Relaxed structures from a DFT study of Al on Ru's site at the coherent twin boundary on (10-12) in Ru (P63/mmc)

They can include metastable forms and reference structures, such as a clean host or a free molecule. Learned potentials proposed many of the starting structures, and made any amorphous part.

A guest at one site (AlRu263), relaxed in r2SCAN:
264
Lattice="8.1128 -6.3332 0 8.1128 6.3332 0 0 0 34.8499" pbc="T T T"
Ru 2.705 -0.4 0.462
Ru 5.409 -0.398 0.466
Ru 8.114 -0.398 0.466
Ru 10.816 -0.398 0.466
Ru 13.521 -0.398 0.466
Ru 8.112 5.934 0.462
Ru 5.408 -4.146 0.985
Ru 8.114 -4.149 0.982
Ru 10.816 -4.149 0.982
Ru 5.409 2.187 0.985
Ru 8.113 2.184 0.984
Ru 10.817 2.184 0.984
Ru 4.054 -2.14 2.022
Ru 6.762 -2.139 2.022
Ru 9.465 -2.132 2.035
Ru 12.168 -2.139 2.022
Ru 6.763 4.193 2.022
Ru 9.465 4.193 2.02
Ru 1.352 0.461 2.569
Ru 4.055 0.452 2.56
Ru 6.762 0.455 2.564
Ru 9.465 0.456 2.573
Ru 12.168 0.455 2.564
Ru 14.875 0.452 2.56
Ru 5.407 -3.862 3.618
Ru 8.116 -3.859 3.623
Ru 10.814 -3.859 3.623
Ru 5.41 2.471 3.618
Ru 8.112 2.472 3.618
Ru 10.818 2.472 3.618
Ru 2.705 -1.271 4.111
Ru 5.408 -1.27 4.112
Ru 8.112 -1.277 4.122
Ru 10.818 -1.277 4.122
Ru 13.522 -1.27 4.112
Ru 8.112 5.063 4.111
Ru 1.352 0.721 5.192
Ru 4.055 0.723 5.195
Ru 6.765 0.717 5.198
Ru 9.465 0.71 5.217
Ru 12.165 0.717 5.198
Ru 14.875 0.723 5.195
Ru 4.051 -3.041 5.73
Ru 6.765 -3.034 5.718
Ru 12.165 -3.034 5.718
Ru 6.766 3.293 5.73
Ru 9.465 3.297 5.726
Ru 9.465 -3.021 5.751
Ru 2.705 -1.036 6.693
Ru 5.402 -1.047 6.679
Ru 8.119 -1.034 6.71
Ru 10.811 -1.034 6.71
Ru 13.528 -1.047 6.679
Ru 8.112 5.297 6.693
Ru 8.111 -4.657 7.325
Ru 2.706 1.676 7.325
Ru 5.402 1.706 7.335
Ru 8.11 1.696 7.317
Ru 10.82 1.696 7.317
Ru 13.528 1.706 7.335
Ru 9.465 -2.758 8.64
Ru 4.06 -2.746 8.64
Ru 6.779 -2.74 8.64
Ru 12.151 -2.74 8.64
Ru 1.352 -0.164 8.64
Ru 4.081 -0.16 8.64
Ru 6.693 -0.153 8.64
Ru 12.237 -0.153 8.64
Ru 14.849 -0.16 8.64
Al 9.465 -0.087 8.64
Ru 6.757 3.587 8.64
Ru 9.465 3.585 8.64
Ru 5.402 1.706 9.944
Ru 13.528 1.706 9.944
Ru 8.111 -4.657 9.954
Ru 2.706 1.676 9.954
Ru 8.11 1.696 9.962
Ru 10.82 1.696 9.962
Ru 2.705 -1.036 10.586
Ru 5.402 -1.047 10.6
Ru 8.119 -1.034 10.57
Ru 10.811 -1.034 10.57
Ru 13.528 -1.047 10.6
Ru 8.112 5.297 10.586
Ru 4.051 -3.041 11.549
Ru 9.465 -3.021 11.528
Ru 6.766 3.293 11.549
Ru 6.765 -3.034 11.561
Ru 12.165 -3.034 11.561
Ru 9.465 3.297 11.554
Ru 1.352 0.721 12.087
Ru 4.055 0.723 12.085
Ru 6.765 0.717 12.082
Ru 9.465 0.71 12.062
Ru 12.165 0.717 12.082
Ru 14.875 0.723 12.085
Ru 2.705 -1.271 13.168
Ru 5.408 -1.27 13.167
Ru 8.112 -1.277 13.158
Ru 10.818 -1.277 13.158
Ru 13.522 -1.27 13.167
Ru 8.112 5.063 13.168
Ru 5.407 -3.862 13.661
Ru 8.116 -3.859 13.656
Ru 10.814 -3.859 13.656
Ru 5.41 2.471 13.661
Ru 8.112 2.472 13.661
Ru 10.818 2.472 13.661
Ru 1.352 0.461 14.71
Ru 4.055 0.452 14.719
Ru 6.762 0.455 14.715
Ru 9.465 0.456 14.707
Ru 12.168 0.455 14.715
Ru 14.875 0.452 14.719
Ru 9.465 -2.132 15.244
Ru 4.054 -2.14 15.257
Ru 6.762 -2.139 15.258
Ru 12.168 -2.139 15.258
Ru 6.763 4.193 15.257
Ru 9.465 4.193 15.259
Ru 5.408 -4.146 16.294
Ru 8.114 -4.149 16.297
Ru 10.816 -4.149 16.297
Ru 5.409 2.187 16.294
Ru 8.113 2.184 16.295
Ru 10.817 2.184 16.295
Ru 2.705 -0.4 16.818
Ru 5.409 -0.398 16.814
Ru 8.114 -0.398 16.813
Ru 10.816 -0.398 16.813
Ru 13.521 -0.398 16.814
Ru 8.112 5.934 16.818
Ru 4.056 -2.419 17.882
Ru 6.761 -2.416 17.88
Ru 9.465 -2.418 17.877
Ru 12.169 -2.416 17.88
Ru 6.761 3.914 17.882
Ru 9.465 3.919 17.879
Ru 6.761 -5.001 18.401
Ru 9.465 -5.002 18.4
Ru 4.056 1.332 18.401
Ru 6.761 1.332 18.4
Ru 9.465 1.333 18.401
Ru 12.169 1.332 18.4
Ru 2.704 -0.678 19.44
Ru 5.409 -0.677 19.439
Ru 8.113 -0.677 19.438
Ru 10.817 -0.677 19.438
Ru 13.521 -0.677 19.439
Ru 8.113 5.656 19.44
Ru 5.408 -3.271 19.98
Ru 8.113 -3.27 19.979
Ru 10.817 -3.27 19.979
Ru 5.409 3.063 19.98
Ru 8.113 3.063 19.979
Ru 10.817 3.063 19.979
Ru 1.352 1.044 21.038
Ru 4.057 1.046 21.037
Ru 6.761 1.044 21.037
Ru 9.465 1.045 21.038
Ru 12.169 1.044 21.037
Ru 14.873 1.046 21.037
Ru 4.056 -1.544 21.533
Ru 6.761 -1.544 21.532
Ru 9.465 -1.544 21.531
Ru 12.169 -1.544 21.532
Ru 6.761 4.789 21.533
Ru 9.465 4.789 21.532
Ru 5.409 -3.533 22.612
Ru 8.113 -3.534 22.611
Ru 10.817 -3.534 22.611
Ru 5.408 2.8 22.612
Ru 8.113 2.799 22.612
Ru 10.817 2.799 22.612
Ru 8.113 -6.115 23.144
Ru 2.705 0.218 23.144
Ru 5.408 0.218 23.143
Ru 8.112 0.218 23.143
Ru 10.817 0.218 23.143
Ru 13.522 0.218 23.143
Ru 4.057 -1.78 24.112
Ru 6.761 -1.78 24.113
Ru 9.465 -1.78 24.111
Ru 12.169 -1.78 24.113
Ru 6.76 4.553 24.112
Ru 9.465 4.552 24.113
Ru 6.761 -4.508 24.754
Ru 9.465 -4.509 24.755
Ru 4.056 1.825 24.754
Ru 6.761 1.823 24.755
Ru 9.465 1.826 24.754
Ru 12.169 1.823 24.755
Ru 5.408 -2.656 26.065
Ru 8.114 -2.656 26.065
Ru 10.816 -2.656 26.065
Ru 2.704 -0.066 26.065
Ru 5.408 -0.067 26.065
Ru 8.113 -0.066 26.065
Ru 10.817 -0.066 26.065
Ru 13.522 -0.067 26.065
Ru 5.409 3.677 26.065
Ru 8.112 3.677 26.065
Ru 10.818 3.677 26.065
Ru 8.113 6.267 26.065
Ru 6.761 -4.508 27.375
Ru 9.465 -4.509 27.375
Ru 4.056 1.825 27.375
Ru 6.761 1.823 27.374
Ru 9.465 1.826 27.375
Ru 12.169 1.823 27.374
Ru 4.057 -1.78 28.017
Ru 6.761 -1.78 28.016
Ru 9.465 -1.78 28.018
Ru 12.169 -1.78 28.016
Ru 6.76 4.553 28.017
Ru 9.465 4.552 28.016
Ru 8.113 -6.115 28.985
Ru 2.705 0.218 28.985
Ru 5.408 0.218 28.986
Ru 8.112 0.218 28.986
Ru 10.817 0.218 28.986
Ru 13.522 0.218 28.986
Ru 5.409 -3.533 29.517
Ru 8.113 -3.534 29.518
Ru 10.817 -3.534 29.518
Ru 5.408 2.8 29.517
Ru 8.113 2.799 29.517
Ru 10.817 2.799 29.517
Ru 4.056 -1.544 30.596
Ru 6.761 -1.544 30.598
Ru 9.465 -1.544 30.598
Ru 12.169 -1.544 30.598
Ru 6.761 4.789 30.596
Ru 9.465 4.789 30.597
Ru 1.352 1.044 31.091
Ru 4.057 1.046 31.092
Ru 6.761 1.044 31.092
Ru 9.465 1.045 31.091
Ru 12.169 1.044 31.092
Ru 14.873 1.046 31.092
Ru 5.408 -3.271 32.149
Ru 8.113 -3.27 32.15
Ru 10.817 -3.27 32.15
Ru 5.409 3.063 32.149
Ru 8.113 3.063 32.15
Ru 10.817 3.063 32.15
Ru 2.704 -0.678 32.689
Ru 5.409 -0.677 32.691
Ru 8.113 -0.677 32.691
Ru 10.817 -0.677 32.691
Ru 13.521 -0.677 32.691
Ru 8.113 5.656 32.689
Ru 6.761 -5.001 33.729
Ru 9.465 -5.002 33.729
Ru 4.056 1.332 33.729
Ru 6.761 1.332 33.73
Ru 9.465 1.333 33.728
Ru 12.169 1.332 33.73
Ru 4.056 -2.419 34.247
Ru 6.761 -2.416 34.249
Ru 12.169 -2.416 34.249
Ru 6.761 3.914 34.247
Ru 9.465 3.919 34.25
Ru 9.465 -2.418 34.253

A guest at one site (AlRu263), relaxed in r2SCAN:
264
Lattice="8.1128 -6.3332 0 8.1128 6.3332 0 0 0 34.8499" pbc="T T T"
Ru 2.705 -0.401 0.453
Ru 5.408 -0.396 0.458
Ru 8.111 -0.397 0.458
Ru 10.819 -0.397 0.458
Ru 13.522 -0.396 0.458
Ru 8.112 5.932 0.453
Ru 5.409 -4.146 0.977
Ru 8.112 -4.149 0.971
Ru 10.818 -4.149 0.971
Ru 5.408 2.188 0.977
Ru 8.113 2.184 0.974
Ru 10.817 2.184 0.974
Ru 4.056 -2.139 2.013
Ru 6.759 -2.136 2.012
Ru 9.465 -2.14 2.011
Ru 12.17 -2.136 2.012
Ru 6.761 4.194 2.013
Ru 9.465 4.199 2.018
Ru 1.352 0.456 2.554
Ru 4.058 0.458 2.561
Ru 6.759 0.456 2.557
Ru 9.465 0.457 2.556
Ru 12.171 0.456 2.557
Ru 14.872 0.458 2.561
Ru 5.408 -3.86 3.614
Ru 8.11 -3.862 3.598
Ru 10.82 -3.862 3.598
Ru 5.409 2.473 3.614
Ru 8.113 2.472 3.612
Ru 10.817 2.472 3.612
Ru 2.706 -1.271 4.105
Ru 5.409 -1.271 4.107
Ru 8.111 -1.269 4.1
Ru 10.819 -1.269 4.1
Ru 13.521 -1.271 4.107
Ru 8.111 5.062 4.105
Ru 1.352 0.733 5.187
Ru 4.06 0.723 5.183
Ru 6.765 0.716 5.193
Ru 9.465 0.722 5.186
Ru 12.165 0.716 5.193
Ru 14.87 0.723 5.183
Ru 4.056 -3.036 5.72
Ru 6.765 -3.032 5.716
Ru 9.465 -3.036 5.682
Ru 12.165 -3.032 5.716
Ru 6.761 3.298 5.72
Ru 9.465 3.309 5.721
Ru 2.701 -1.04 6.687
Ru 5.412 -1.041 6.69
Ru 8.104 -1.028 6.679
Ru 10.826 -1.028 6.679
Ru 13.518 -1.041 6.69
Ru 8.116 5.294 6.687
Ru 8.104 -4.687 7.273
Ru 2.714 1.646 7.273
Ru 5.397 1.701 7.331
Ru 8.118 1.701 7.33
Ru 10.812 1.701 7.33
Ru 13.533 1.701 7.331
Al 9.465 -2.782 8.64
Ru 4.074 -2.749 8.64
Ru 6.782 -2.716 8.64
Ru 12.148 -2.716 8.64
Ru 1.352 -0.154 8.64
Ru 4.057 -0.164 8.64
Ru 9.465 -0.185 8.64
Ru 14.873 -0.164 8.64
Ru 6.76 -0.139 8.64
Ru 12.17 -0.139 8.64
Ru 6.744 3.584 8.64
Ru 9.465 3.595 8.64
Ru 5.397 1.701 9.948
Ru 8.118 1.701 9.949
Ru 10.812 1.701 9.949
Ru 13.533 1.701 9.948
Ru 8.104 -4.687 10.006
Ru 2.714 1.646 10.006
Ru 2.701 -1.04 10.592
Ru 5.412 -1.041 10.589
Ru 8.104 -1.028 10.6
Ru 10.826 -1.028 10.6
Ru 13.518 -1.041 10.589
Ru 8.116 5.294 10.592
Ru 4.056 -3.036 11.559
Ru 6.765 -3.032 11.563
Ru 9.465 -3.036 11.597
Ru 12.165 -3.032 11.563
Ru 6.761 3.298 11.559
Ru 9.465 3.309 11.558
Ru 1.352 0.733 12.093
Ru 4.06 0.723 12.096
Ru 6.765 0.716 12.086
Ru 9.465 0.722 12.093
Ru 12.165 0.716 12.086
Ru 14.87 0.723 12.096
Ru 2.706 -1.271 13.174
Ru 5.409 -1.271 13.173
Ru 8.111 -1.269 13.179
Ru 10.819 -1.269 13.179
Ru 13.521 -1.271 13.173
Ru 8.111 5.062 13.174
Ru 5.408 -3.86 13.666
Ru 8.11 -3.862 13.681
Ru 10.82 -3.862 13.681
Ru 5.409 2.473 13.666
Ru 8.113 2.472 13.667
Ru 10.817 2.472 13.667
Ru 1.352 0.456 14.725
Ru 4.058 0.458 14.718
Ru 6.759 0.456 14.722
Ru 9.465 0.457 14.723
Ru 12.171 0.456 14.722
Ru 14.872 0.458 14.718
Ru 4.056 -2.139 15.267
Ru 6.759 -2.136 15.267
Ru 9.465 -2.14 15.268
Ru 12.17 -2.136 15.267
Ru 6.761 4.194 15.267
Ru 9.465 4.199 15.261
Ru 5.409 -4.146 16.302
Ru 8.112 -4.149 16.308
Ru 10.818 -4.149 16.308
Ru 5.408 2.188 16.302
Ru 8.113 2.184 16.305
Ru 10.817 2.184 16.305
Ru 2.705 -0.401 16.826
Ru 5.408 -0.396 16.822
Ru 8.111 -0.397 16.821
Ru 10.819 -0.397 16.821
Ru 13.522 -0.396 16.822
Ru 8.112 5.932 16.826
Ru 4.057 -2.416 17.887
Ru 6.76 -2.417 17.89
Ru 9.465 -2.417 17.889
Ru 12.169 -2.417 17.89
Ru 6.76 3.917 17.887
Ru 9.465 3.916 17.888
Ru 6.76 -5.001 18.408
Ru 9.465 -5.003 18.409
Ru 4.057 1.333 18.408
Ru 6.76 1.332 18.407
Ru 9.465 1.335 18.404
Ru 12.169 1.332 18.407
Ru 2.705 -0.677 19.446
Ru 5.408 -0.677 19.446
Ru 8.113 -0.677 19.446
Ru 10.817 -0.677 19.446
Ru 13.522 -0.677 19.446
Ru 8.112 5.656 19.446
Ru 5.409 -3.27 19.986
Ru 8.113 -3.27 19.986
Ru 10.817 -3.27 19.986
Ru 5.408 3.063 19.986
Ru 8.113 3.063 19.985
Ru 10.817 3.063 19.985
Ru 1.352 1.045 21.043
Ru 4.056 1.044 21.043
Ru 6.761 1.045 21.042
Ru 9.465 1.045 21.042
Ru 12.169 1.045 21.042
Ru 14.874 1.044 21.043
Ru 4.057 -1.544 21.536
Ru 6.761 -1.544 21.537
Ru 9.465 -1.544 21.537
Ru 12.169 -1.544 21.537
Ru 6.76 4.789 21.536
Ru 9.465 4.789 21.537
Ru 5.408 -3.534 22.616
Ru 8.113 -3.534 22.615
Ru 10.817 -3.534 22.615
Ru 5.409 2.799 22.616
Ru 8.112 2.799 22.615
Ru 10.818 2.799 22.615
Ru 8.113 -6.115 23.147
Ru 2.704 0.218 23.147
Ru 5.409 0.218 23.147
Ru 8.113 0.218 23.147
Ru 10.817 0.218 23.147
Ru 13.521 0.218 23.147
Ru 4.056 -1.78 24.115
Ru 6.761 -1.779 24.115
Ru 9.465 -1.779 24.116
Ru 12.169 -1.779 24.115
Ru 6.761 4.553 24.115
Ru 9.465 4.554 24.115
Ru 6.761 -4.509 24.756
Ru 9.465 -4.508 24.755
Ru 4.056 1.824 24.756
Ru 6.761 1.825 24.755
Ru 9.465 1.824 24.756
Ru 12.169 1.825 24.755
Ru 5.409 -2.657 26.065
Ru 8.112 -2.657 26.065
Ru 10.818 -2.657 26.065
Ru 2.704 -0.068 26.065
Ru 5.409 -0.067 26.065
Ru 8.113 -0.068 26.065
Ru 10.817 -0.068 26.065
Ru 13.521 -0.067 26.065
Ru 5.408 3.676 26.065
Ru 8.113 3.677 26.065
Ru 10.817 3.677 26.065
Ru 8.113 6.265 26.065
Ru 6.761 -4.509 27.373
Ru 9.465 -4.508 27.374
Ru 4.056 1.824 27.373
Ru 6.761 1.825 27.374
Ru 9.465 1.824 27.373
Ru 12.169 1.825 27.374
Ru 4.056 -1.78 28.014
Ru 6.761 -1.779 28.015
Ru 9.465 -1.779 28.014
Ru 12.169 -1.779 28.015
Ru 6.761 4.553 28.014
Ru 9.465 4.554 28.014
Ru 8.113 -6.115 28.982
Ru 2.704 0.218 28.982
Ru 5.409 0.218 28.982
Ru 8.113 0.218 28.982
Ru 10.817 0.218 28.982
Ru 13.521 0.218 28.982
Ru 5.408 -3.534 29.513
Ru 8.113 -3.534 29.514
Ru 10.817 -3.534 29.514
Ru 5.409 2.799 29.513
Ru 8.112 2.799 29.514
Ru 10.818 2.799 29.514
Ru 4.057 -1.544 30.593
Ru 6.761 -1.544 30.592
Ru 9.465 -1.544 30.592
Ru 12.169 -1.544 30.592
Ru 6.76 4.789 30.593
Ru 9.465 4.789 30.592
Ru 1.352 1.045 31.086
Ru 4.056 1.044 31.086
Ru 6.761 1.045 31.088
Ru 9.465 1.045 31.087
Ru 12.169 1.045 31.088
Ru 14.874 1.044 31.086
Ru 5.409 -3.27 32.143
Ru 8.113 -3.27 32.143
Ru 10.817 -3.27 32.143
Ru 5.408 3.063 32.143
Ru 8.113 3.063 32.144
Ru 10.817 3.063 32.144
Ru 2.705 -0.677 32.683
Ru 5.408 -0.677 32.683
Ru 8.113 -0.677 32.684
Ru 10.817 -0.677 32.684
Ru 13.522 -0.677 32.683
Ru 8.112 5.656 32.683
Ru 6.76 -5.001 33.721
Ru 9.465 -5.003 33.72
Ru 4.057 1.333 33.721
Ru 6.76 1.332 33.722
Ru 9.465 1.335 33.725
Ru 12.169 1.332 33.722
Ru 4.057 -2.416 34.242
Ru 6.76 -2.417 34.239
Ru 9.465 -2.417 34.241
Ru 12.169 -2.417 34.239
Ru 6.76 3.917 34.242
Ru 9.465 3.916 34.241

A guest at one site (AlRu263), relaxed in r2SCAN:
264
Lattice="8.1128 -6.3332 0 8.1128 6.3332 0 0 0 34.8499" pbc="T T T"
Ru 2.706 -0.41 0.459
Ru 5.408 -0.409 0.463
Ru 8.113 -0.409 0.46
Ru 10.818 -0.409 0.463
Ru 13.52 -0.41 0.459
Ru 8.113 5.928 0.466
Ru 5.41 -4.157 0.977
Ru 8.113 -4.159 0.98
Ru 10.816 -4.157 0.977
Ru 5.41 2.173 0.978
Ru 8.113 2.179 0.984
Ru 10.816 2.173 0.978
Ru 4.06 -2.151 2.013
Ru 6.762 -2.151 2.02
Ru 9.464 -2.151 2.02
Ru 12.166 -2.151 2.013
Ru 6.761 4.184 2.016
Ru 9.465 4.184 2.016
Ru 1.351 0.443 2.557
Ru 4.06 0.444 2.562
Ru 6.758 0.442 2.556
Ru 9.468 0.442 2.556
Ru 12.166 0.444 2.562
Ru 14.875 0.443 2.557
Ru 5.407 -3.877 3.611
Ru 8.113 -3.871 3.614
Ru 10.819 -3.877 3.611
Ru 5.41 2.465 3.62
Ru 8.113 2.458 3.614
Ru 10.816 2.465 3.62
Ru 2.707 -1.285 4.103
Ru 5.414 -1.29 4.124
Ru 8.113 -1.281 4.117
Ru 10.812 -1.29 4.124
Ru 13.519 -1.285 4.103
Ru 8.113 5.048 4.12
Ru 1.348 0.682 5.183
Ru 4.057 0.708 5.188
Ru 6.761 0.706 5.195
Ru 9.465 0.706 5.195
Ru 12.168 0.708 5.188
Ru 14.878 0.682 5.183
Ru 4.058 -3.04 5.716
Ru 6.758 -3.035 5.704
Ru 9.468 -3.035 5.704
Ru 12.168 -3.04 5.716
Ru 6.76 3.285 5.71
Ru 9.466 3.285 5.71
Ru 8.113 -1.057 6.693
Ru 2.707 -1.042 6.68
Ru 5.415 -1.05 6.706
Ru 10.81 -1.05 6.706
Ru 13.519 -1.042 6.68
Ru 8.113 5.267 6.684
Al 8.113 -4.576 7.325
Ru 2.738 1.702 7.335
Ru 5.39 1.697 7.334
Ru 8.113 1.709 7.343
Ru 10.836 1.697 7.334
Ru 13.488 1.702 7.335
Ru 4.049 -2.751 8.639
Ru 12.177 -2.751 8.639
Ru 4.042 -0.162 8.637
Ru 12.184 -0.162 8.637
Ru 1.364 -0.13 8.617
Ru 6.777 -0.132 8.637
Ru 9.449 -0.132 8.637
Ru 14.861 -0.13 8.617
Ru 6.762 3.589 8.649
Ru 9.464 3.589 8.649
Ru 6.746 -2.691 8.712
Ru 9.48 -2.691 8.712
Ru 8.113 -4.678 9.996
Ru 2.702 1.704 9.951
Ru 5.407 1.693 9.958
Ru 8.113 1.707 9.955
Ru 10.819 1.693 9.958
Ru 13.524 1.704 9.951
Ru 2.694 -1.022 10.586
Ru 5.416 -1.025 10.583
Ru 8.113 -1.032 10.587
Ru 10.809 -1.025 10.583
Ru 13.532 -1.022 10.586
Ru 8.113 5.331 10.566
Ru 4.056 -3.019 11.558
Ru 6.76 -3.021 11.558
Ru 9.466 -3.021 11.558
Ru 12.17 -3.019 11.558
Ru 6.763 3.317 11.552
Ru 9.463 3.317 11.552
Ru 1.355 0.725 12.103
Ru 4.054 0.733 12.086
Ru 6.759 0.734 12.097
Ru 9.467 0.734 12.097
Ru 12.172 0.733 12.086
Ru 14.87 0.725 12.103
Ru 2.705 -1.257 13.162
Ru 5.407 -1.259 13.163
Ru 8.113 -1.26 13.165
Ru 10.818 -1.259 13.163
Ru 13.521 -1.257 13.162
Ru 8.113 5.067 13.166
Ru 8.113 -3.851 13.666
Ru 5.408 -3.847 13.665
Ru 10.818 -3.847 13.665
Ru 5.41 2.481 13.661
Ru 8.113 2.489 13.657
Ru 10.815 2.481 13.661
Ru 1.353 0.463 14.723
Ru 4.057 0.462 14.72
Ru 6.761 0.463 14.721
Ru 9.465 0.463 14.721
Ru 12.169 0.462 14.72
Ru 14.872 0.463 14.723
Ru 4.056 -2.129 15.259
Ru 6.76 -2.131 15.26
Ru 9.466 -2.131 15.26
Ru 12.169 -2.129 15.259
Ru 6.762 4.202 15.262
Ru 9.464 4.202 15.262
Ru 5.409 -4.139 16.299
Ru 8.113 -4.139 16.299
Ru 10.817 -4.139 16.299
Ru 5.409 2.196 16.296
Ru 8.113 2.191 16.302
Ru 10.817 2.196 16.296
Ru 2.704 -0.389 16.817
Ru 5.408 -0.39 16.818
Ru 8.113 -0.387 16.816
Ru 10.817 -0.39 16.818
Ru 13.521 -0.389 16.817
Ru 8.113 5.942 16.819
Ru 4.056 -2.411 17.885
Ru 6.761 -2.41 17.884
Ru 9.465 -2.41 17.884
Ru 12.17 -2.411 17.885
Ru 6.76 3.922 17.884
Ru 9.465 3.922 17.884
Ru 6.761 -4.995 18.404
Ru 9.465 -4.995 18.404
Ru 4.057 1.338 18.404
Ru 6.76 1.336 18.404
Ru 9.465 1.336 18.404
Ru 12.169 1.338 18.404
Ru 2.704 -0.671 19.442
Ru 5.409 -0.671 19.44
Ru 8.113 -0.671 19.442
Ru 10.817 -0.671 19.44
Ru 13.521 -0.671 19.442
Ru 8.113 5.662 19.441
Ru 5.409 -3.265 19.982
Ru 8.113 -3.264 19.981
Ru 10.817 -3.265 19.982
Ru 5.408 3.069 19.981
Ru 8.113 3.068 19.982
Ru 10.817 3.069 19.981
Ru 1.352 1.049 21.039
Ru 4.056 1.049 21.04
Ru 6.761 1.049 21.039
Ru 9.465 1.049 21.039
Ru 12.169 1.049 21.04
Ru 14.873 1.049 21.039
Ru 4.057 -1.54 21.534
Ru 6.76 -1.541 21.534
Ru 9.465 -1.541 21.534
Ru 12.169 -1.54 21.534
Ru 6.761 4.793 21.534
Ru 9.465 4.793 21.534
Ru 5.408 -3.53 22.612
Ru 8.113 -3.531 22.614
Ru 10.817 -3.53 22.612
Ru 5.408 2.803 22.613
Ru 8.113 2.803 22.612
Ru 10.817 2.803 22.613
Ru 8.113 -6.112 23.142
Ru 2.704 0.221 23.144
Ru 5.409 0.221 23.142
Ru 8.113 0.22 23.144
Ru 10.817 0.221 23.142
Ru 13.522 0.221 23.144
Ru 4.056 -1.777 24.114
Ru 6.761 -1.778 24.113
Ru 9.465 -1.778 24.113
Ru 12.169 -1.777 24.114
Ru 6.761 4.556 24.114
Ru 9.465 4.556 24.114
Ru 6.761 -4.509 24.755
Ru 9.465 -4.509 24.755
Ru 4.056 1.824 24.755
Ru 6.761 1.824 24.755
Ru 9.465 1.824 24.755
Ru 12.169 1.824 24.755
Ru 5.409 -2.658 26.063
Ru 8.113 -2.657 26.063
Ru 10.817 -2.658 26.063
Ru 2.704 -0.069 26.063
Ru 5.409 -0.068 26.066
Ru 8.113 -0.068 26.063
Ru 10.817 -0.068 26.066
Ru 13.521 -0.069 26.063
Ru 5.409 3.675 26.063
Ru 8.113 3.675 26.063
Ru 10.817 3.675 26.063
Ru 8.113 6.265 26.067
Ru 6.76 -4.51 27.374
Ru 9.465 -4.51 27.374
Ru 4.056 1.822 27.374
Ru 6.761 1.822 27.374
Ru 9.465 1.822 27.374
Ru 12.17 1.822 27.374
Ru 4.056 -1.785 28.015
Ru 6.761 -1.786 28.015
Ru 9.465 -1.786 28.015
Ru 12.169 -1.785 28.015
Ru 6.761 4.548 28.015
Ru 9.465 4.548 28.015
Ru 8.113 -6.121 28.983
Ru 2.704 0.213 28.984
Ru 5.409 0.212 28.981
Ru 8.113 0.213 28.984
Ru 10.817 0.212 28.981
Ru 13.521 0.213 28.984
Ru 5.409 -3.54 29.515
Ru 8.113 -3.54 29.515
Ru 10.817 -3.54 29.515
Ru 5.408 2.794 29.516
Ru 8.113 2.792 29.514
Ru 10.817 2.794 29.516
Ru 4.056 -1.551 30.594
Ru 6.761 -1.551 30.595
Ru 9.464 -1.551 30.595
Ru 12.169 -1.551 30.594
Ru 6.761 4.782 30.594
Ru 9.465 4.782 30.594
Ru 1.353 1.037 31.089
Ru 4.056 1.038 31.088
Ru 6.76 1.037 31.088
Ru 9.465 1.037 31.088
Ru 12.169 1.038 31.088
Ru 14.873 1.037 31.089
Ru 5.408 -3.277 32.147
Ru 8.113 -3.277 32.146
Ru 10.817 -3.277 32.147
Ru 5.409 3.055 32.145
Ru 8.113 3.055 32.147
Ru 10.817 3.055 32.145
Ru 2.703 -0.684 32.686
Ru 5.409 -0.686 32.687
Ru 8.113 -0.681 32.689
Ru 10.816 -0.686 32.687
Ru 13.522 -0.684 32.686
Ru 8.113 5.648 32.687
Ru 6.761 -5.011 33.724
Ru 9.465 -5.011 33.724
Ru 4.057 1.322 33.724
Ru 6.761 1.321 33.723
Ru 9.464 1.321 33.723
Ru 12.169 1.322 33.724
Ru 4.057 -2.428 34.243
Ru 6.76 -2.428 34.245
Ru 9.466 -2.428 34.245
Ru 12.169 -2.428 34.243
Ru 6.761 3.904 34.243
Ru 9.465 3.904 34.243
